Relaxed point defects in Al2Ti5N3 (R-3m)

Each is one defect in a periodic cell, named by the atoms that it adds and removes. Nearby atoms may have rearranged, and its site needn't be the most stable one. Unless it was free, the lattice is the bulk crystal's, which may come from another functional.

Mg in place of one Ti atom (Al18MgN27Ti44), relaxed in r2SCAN:
90
Lattice="-2.9799 3.4409 16.0449 -7.4498 -4.3011 16.0449 -1.49 -0.8602 32.0897" pbc="T T T"
Mg 0 0 0
Ti -2.98 -1.72 6.859
Ti -1.49 0.859 6.857
N -1.489 -0.86 8.023
Al -2.98 -1.72 11.416
Al -1.492 0.862 11.43
Ti -4.461 -2.576 13.645
Ti -2.98 -0.01 13.646
N -5.947 -3.433 14.795
N -4.468 -0.861 14.794
N -1.491 -0.861 14.794
N -2.98 1.706 14.795
Ti -5.958 -1.718 16.045
Ti -2.98 -1.72 16.042
Ti -4.472 0.857 16.045
Ti -1.488 0.857 16.045
N -4.467 -2.579 17.288
N -2.981 -0.004 17.288
Ti -5.961 -3.442 18.42
Ti -4.469 -0.861 18.437
Ti -1.491 -0.861 18.437
Ti -2.98 1.721 18.42
Al -7.45 -4.301 20.655
Al -5.962 -1.722 20.661
Al -2.98 -1.721 20.66
Al -4.47 0.862 20.66
Ti -5.962 -3.442 22.903
Ti -7.452 -0.863 22.904
Ti -4.471 -0.861 22.902
Ti -1.491 -0.861 22.899
Ti -2.981 1.721 22.901
N -7.45 -2.581 24.069
N -4.47 -2.581 24.067
N -5.96 0 24.067
N -2.979 0 24.065
Ti -7.449 -4.301 25.235
Ti -5.959 -1.72 25.233
Ti -2.977 -1.719 25.232
Ti -4.467 0.861 25.231
Al -5.96 -3.441 27.474
Al -7.451 -0.859 27.474
Al -4.468 -0.859 27.474
Al -1.49 -0.86 27.48
Al -2.98 1.718 27.475
Ti -7.449 -4.301 29.698
Ti -8.94 -1.72 29.715
Ti -5.959 -1.721 29.698
Ti -2.979 -1.72 29.714
Ti -4.478 0.865 29.691
N -7.446 -2.582 30.846
N -4.472 -2.582 30.846
N -5.959 0.002 30.839
N -2.992 0.007 30.84
Ti -5.96 -3.441 32.092
Ti -7.446 -0.86 32.09
Ti -4.473 -0.861 32.09
Ti -2.982 1.723 32.09
N -7.449 -4.301 33.34
N -8.928 -1.728 33.34
N -5.96 -1.722 33.34
N -2.993 -1.728 33.34
N -4.473 0.862 33.333
Ti -7.442 -2.586 34.489
Ti -4.478 -2.586 34.489
Ti -5.96 0.001 34.482
Ti -2.98 0 34.465
Al -8.94 -3.439 36.705
Al -5.96 -3.441 36.718
Al -7.452 -0.862 36.706
Al -4.468 -0.861 36.705
Ti -7.453 -2.581 38.949
Ti -5.961 -0.001 38.946
N -7.451 -4.302 40.112
N -8.94 -1.72 40.114
N -5.96 -1.72 40.112
N -4.47 0.861 40.11
Ti -8.939 -3.441 41.278
Ti -5.96 -3.441 41.275
Ti -7.449 -0.859 41.278
Ti -4.468 -0.858 41.275
Al -7.45 -2.582 43.519
Al -5.958 0.001 43.519
Ti -7.45 -0.859 45.743
Ti -8.939 -3.441 45.759
N -8.939 -1.717 46.891
N -8.94 -3.427 49.385
N -7.452 -0.86 49.385
Ti -8.94 -1.711 50.533
Al -10.428 -2.582 52.75
Ti -10.429 -2.58 57.323
